Relaxed structures: Fm-3m Rb2S(111) on I4/mmm Na2HgO2(001)

5 cells of Rb2S(111) on 12 of Na2HgO2(001), with [1-21] along [1-10]; the film is strained by +4.2% and +0.2% in the plane and −1.9% along its normal. The learned potential PET-MAD placed the film on the substrate, for up to three pairs of terminations. DFT then relaxed up to 6 Å on each side of the interface, with the rest of the substrate held and the rest of the film rigid, and the same atoms of each slab alone.

The interface (36 Hg, 72 Na, 72 O, 50 Rb and 25 S atoms), relaxed in r2SCAN+rVV10:
255
Lattice="6.698 6.698 0 -13.396 6.698 0 0 0 53.76" pbc="T T F"
Na -1.667 1.675 7.014
Na -8.365 5.024 7.014
Na -5.016 5.024 7.014
Na -1.667 5.024 7.014
Na 1.682 5.024 7.014
Na -11.714 8.373 7.014
Na -8.365 8.373 7.014
Na -5.016 8.373 7.014
Na -1.667 8.373 7.014
Na 1.682 8.373 7.014
Na -8.365 11.722 7.014
Na -5.016 11.722 7.014
O -6.688 3.348 7.334
O -3.339 3.348 7.334
O 0.01 3.348 7.334
O -13.386 6.697 7.334
O -10.037 6.697 7.334
O -6.688 6.697 7.334
O -3.339 6.697 7.334
O 0.01 6.697 7.334
O 3.359 6.697 7.334
O -10.037 10.046 7.334
O -6.688 10.046 7.334
O -3.339 10.046 7.334
Hg -6.691 3.352 9.327
Hg -3.342 3.352 9.327
Hg 0.007 3.352 9.327
Hg -13.39 6.7 9.327
Hg -10.041 6.7 9.327
Hg -6.691 6.7 9.327
Hg -3.342 6.7 9.327
Hg 0.007 6.7 9.327
Hg 3.356 6.7 9.327
Hg -10.041 10.05 9.327
Hg -6.691 10.05 9.327
Hg -3.342 10.05 9.327
O -3.351 3.348 11.309
O -0.002 3.348 11.309
O 3.347 3.348 11.309
O -10.05 6.697 11.309
O -6.7 6.697 11.309
O -3.351 6.697 11.309
O -0.002 6.697 11.309
O 3.347 6.697 11.309
O 6.696 6.697 11.309
O -6.7 10.046 11.309
O -3.351 10.046 11.309
O -0.002 10.046 11.309
Na -1.675 1.675 11.67
Na 1.675 1.675 11.67
Na -8.373 5.024 11.67
Na -5.024 5.024 11.67
Na -1.674 5.024 11.67
Na 1.675 5.024 11.67
Na 5.024 5.024 11.67
Na -8.373 8.373 11.67
Na -5.023 8.373 11.67
Na -1.675 8.373 11.67
Na 1.675 8.373 11.67
Na -5.023 11.722 11.67
Na 0 0 13.596
Na -6.698 3.349 13.596
Na -3.349 3.349 13.596
Na 0 3.349 13.596
Na 3.349 3.349 13.596
Na -10.047 6.698 13.596
Na -6.698 6.698 13.596
Na -3.349 6.698 13.596
Na 0 6.698 13.596
Na 3.349 6.698 13.596
Na -6.698 10.047 13.596
Na -3.349 10.047 13.596
O -1.675 1.675 13.966
O 1.675 1.675 13.966
O -8.373 5.024 13.966
O -5.024 5.024 13.966
O -1.674 5.024 13.966
O 1.675 5.024 13.966
O 5.024 5.024 13.966
O -8.373 8.373 13.966
O -5.023 8.373 13.966
O -1.675 8.373 13.966
O 1.675 8.373 13.966
O -5.023 11.722 13.966
Hg -1.675 1.675 15.961
Hg 1.675 1.675 15.961
Hg -8.373 5.024 15.961
Hg -5.024 5.024 15.961
Hg -1.674 5.024 15.961
Hg 1.675 5.024 15.961
Hg 5.024 5.024 15.961
Hg -8.373 8.373 15.961
Hg -5.023 8.373 15.961
Hg -1.675 8.373 15.961
Hg 1.675 8.373 15.961
Hg -5.023 11.722 15.961
O -1.675 1.675 17.956
O 1.675 1.675 17.956
O -8.373 5.024 17.956
O -5.024 5.024 17.956
O -1.674 5.024 17.956
O 1.675 5.024 17.956
O 5.024 5.024 17.956
O -8.373 8.373 17.956
O -5.023 8.373 17.956
O -1.675 8.373 17.956
O 1.675 8.373 17.956
O -5.023 11.722 17.956
Na 0 0 18.326
Na -6.698 3.349 18.326
Na -3.349 3.349 18.326
Na 0 3.349 18.326
Na 3.349 3.349 18.326
Na -10.047 6.698 18.326
Na -6.698 6.698 18.326
Na -3.349 6.698 18.326
Na 0 6.698 18.326
Na 3.349 6.698 18.326
Na -6.698 10.047 18.326
Na -3.349 10.047 18.326
Na -1.686 1.663 20.248
Na -1.673 5.029 20.23
Na -11.717 8.374 20.234
Na -8.371 5.017 20.276
Na -5.034 5.02 20.258
Na 1.694 5.043 20.284
Na 5.014 5.017 20.297
Na -8.363 8.382 20.272
Na -5.029 8.375 20.271
Na -1.664 8.385 20.274
Na 1.667 8.364 20.3
Na -5.025 11.714 20.261
O 0.003 3.351 20.495
O -3.353 6.706 20.542
O -3.354 3.345 20.606
O -10.04 6.694 20.562
O 6.695 6.694 20.611
O -6.696 3.348 20.705
O 3.348 3.35 20.712
O -6.702 6.699 20.68
O 0.001 6.698 20.714
O -6.7 10.05 20.685
O -3.348 10.044 20.692
O 3.351 6.7 20.772
Hg 0.032 3.388 22.45
Hg -3.288 6.695 22.504
Hg -10.059 6.762 22.528
Hg -3.374 3.297 22.576
Hg 6.642 6.678 22.583
Hg -6.73 3.384 22.692
Hg -6.699 6.659 22.66
Hg 0.014 6.723 22.7
Hg -6.655 10.014 22.669
Hg -10.023 10.057 22.697
Hg -3.381 10.052 22.674
Hg 3.348 6.692 22.766
O 0.039 3.405 24.413
O -3.229 6.653 24.475
O -10.105 6.827 24.501
O -3.352 3.296 24.56
O -6.678 6.614 24.649
O 6.634 6.702 24.567
O -6.743 3.434 24.678
Na -1.674 4.912 24.735
Na -4.879 5.03 24.749
O -0.026 6.705 24.69
O -10.035 10.016 24.687
O -6.599 9.993 24.655
O -3.429 10.072 24.663
Na 1.537 1.696 24.764
Na -1.578 1.786 24.761
O 3.37 6.71 24.757
Na -5.033 11.867 24.761
Na -8.275 8.335 24.899
Na -1.715 8.456 24.926
Na 1.675 5.013 24.995
Na -8.621 5.146 25.118
Na -4.912 8.124 25.066
Na -8.306 11.607 25.248
Na 1.588 8.419 25.26
Rb -6.408 4.856 27.235
Rb -5.071 10.252 27.225
Rb -0.975 6.296 27.292
Rb 4.241 7.481 27.342
Rb -10.346 8.954 27.277
S -9.463 5.774 28.144
S -4.168 7.179 28.133
S -0.117 3.115 28.175
S 1.22 8.473 28.246
S -8.168 11.161 28.234
Rb -3.227 4.038 29.172
Rb -12.602 6.712 29.179
Rb -7.243 8.025 29.216
Rb -1.921 9.392 29.226
Rb 2.096 5.331 29.273
Rb -0.168 3.073 31.478
Rb -9.534 5.766 31.459
Rb -4.176 7.101 31.455
Rb 1.186 8.453 31.507
Rb -8.184 11.123 31.501
S -3.268 3.991 32.526
S 2.09 5.331 32.526
S -12.645 6.67 32.526
S -7.287 8.01 32.526
S -1.928 9.35 32.526
Rb -6.384 4.893 33.591
Rb -1.026 6.233 33.591
Rb 4.333 7.572 33.591
Rb -10.403 8.912 33.591
Rb -5.045 10.251 33.591
Rb -3.277 3.98 35.834
Rb 2.082 5.32 35.834
Rb -12.654 6.66 35.834
Rb -7.295 7.999 35.834
Rb -1.937 9.339 35.834
S -6.394 4.884 36.896
S -1.035 6.224 36.896
S 4.323 7.564 36.896
S -10.413 8.903 36.896
S -5.054 10.243 36.896
Rb -0.133 3.107 37.961
Rb -9.51 5.786 37.961
Rb -4.151 7.126 37.961
Rb 1.207 8.465 37.961
Rb -8.17 11.145 37.961
Rb -6.402 4.873 40.204
Rb -1.044 6.213 40.204
Rb 4.315 7.553 40.204
Rb -10.421 8.892 40.204
Rb -5.063 10.232 40.204
S -0.142 3.098 41.265
S -9.52 5.777 41.265
S -4.161 7.117 41.265
S 1.197 8.457 41.265
S -8.18 11.136 41.265
Rb -3.258 4 42.331
Rb 2.1 5.34 42.331
Rb -12.636 6.679 42.331
Rb -7.277 8.019 42.331
Rb -1.919 9.358 42.331
Rb -0.16 3.079 44.574
Rb -9.538 5.758 44.574
Rb -4.179 7.098 44.574
Rb 1.179 8.437 44.574
Rb -8.198 11.117 44.574
S -3.276 3.989 45.67
S 2.083 5.328 45.67
S -12.653 6.668 45.67
S -7.294 8.007 45.67
S -1.936 9.347 45.67
Rb -6.406 4.875 46.756
Rb -1.047 6.215 46.756
Rb 4.311 7.555 46.756
Rb -10.425 8.894 46.756
Rb -5.066 10.234 46.756

The strained slab of Fm-3m Rb2S(111) alone (50 Rb and 25 S atoms), relaxed in r2SCAN+rVV10:
75
Lattice="6.698 6.698 0 -13.396 6.698 0 0 0 33.6" pbc="T T F"
Rb -1.027 6.244 6.941
Rb -5.04 10.25 6.939
Rb -6.381 4.902 6.95
Rb 4.335 7.574 6.955
Rb -10.396 8.915 6.954
S 1.211 8.472 8.041
S -8.168 11.141 8.05
S -0.126 3.112 8.056
S -9.514 5.78 8.051
S -4.149 7.126 8.052
Rb -3.238 4.011 9.136
Rb 2.118 5.357 9.136
Rb -12.62 6.691 9.137
Rb -7.259 8.027 9.14
Rb -1.902 9.367 9.136
Rb -0.158 3.082 11.398
Rb -9.533 5.758 11.399
Rb -4.176 7.101 11.398
Rb 1.181 8.44 11.4
Rb -8.194 11.114 11.397
S -3.272 3.982 12.431
S 2.086 5.321 12.431
S -12.65 6.661 12.431
S -7.291 8.001 12.431
S -1.933 9.34 12.431
Rb -6.389 4.883 13.496
Rb -1.03 6.223 13.496
Rb 4.328 7.563 13.496
Rb -10.407 8.902 13.496
Rb -5.049 10.242 13.496
Rb -3.281 3.971 15.74
Rb 2.077 5.31 15.74
Rb -12.658 6.65 15.74
Rb -7.3 7.99 15.74
Rb -1.941 9.329 15.74
S -6.398 4.875 16.801
S -1.04 6.214 16.801
S 4.319 7.554 16.801
S -10.417 8.894 16.801
S -5.059 10.233 16.801
Rb -0.137 3.097 17.866
Rb -9.514 5.777 17.866
Rb -4.156 7.116 17.866
Rb 1.203 8.456 17.866
Rb -8.175 11.135 17.866
Rb -6.407 4.864 20.109
Rb -1.048 6.203 20.109
Rb 4.31 7.543 20.109
Rb -10.426 8.883 20.109
Rb -5.067 10.222 20.109
S -0.147 3.089 21.171
S -9.524 5.768 21.171
S -4.166 7.107 21.171
S 1.193 8.447 21.171
S -8.184 11.126 21.171
Rb -3.263 3.99 22.236
Rb 2.096 5.33 22.236
Rb -12.64 6.67 22.236
Rb -7.282 8.009 22.236
Rb -1.923 9.349 22.236
Rb -0.165 3.07 24.48
Rb -9.542 5.749 24.48
Rb -4.183 7.088 24.48
Rb 1.175 8.428 24.48
Rb -8.202 11.107 24.48
S -3.28 3.979 25.575
S 2.079 5.319 25.575
S -12.657 6.658 25.575
S -7.299 7.998 25.575
S -1.94 9.338 25.575
Rb -6.41 4.866 26.661
Rb -1.052 6.205 26.661
Rb 4.307 7.545 26.661
Rb -10.429 8.885 26.661
Rb -5.071 10.224 26.661
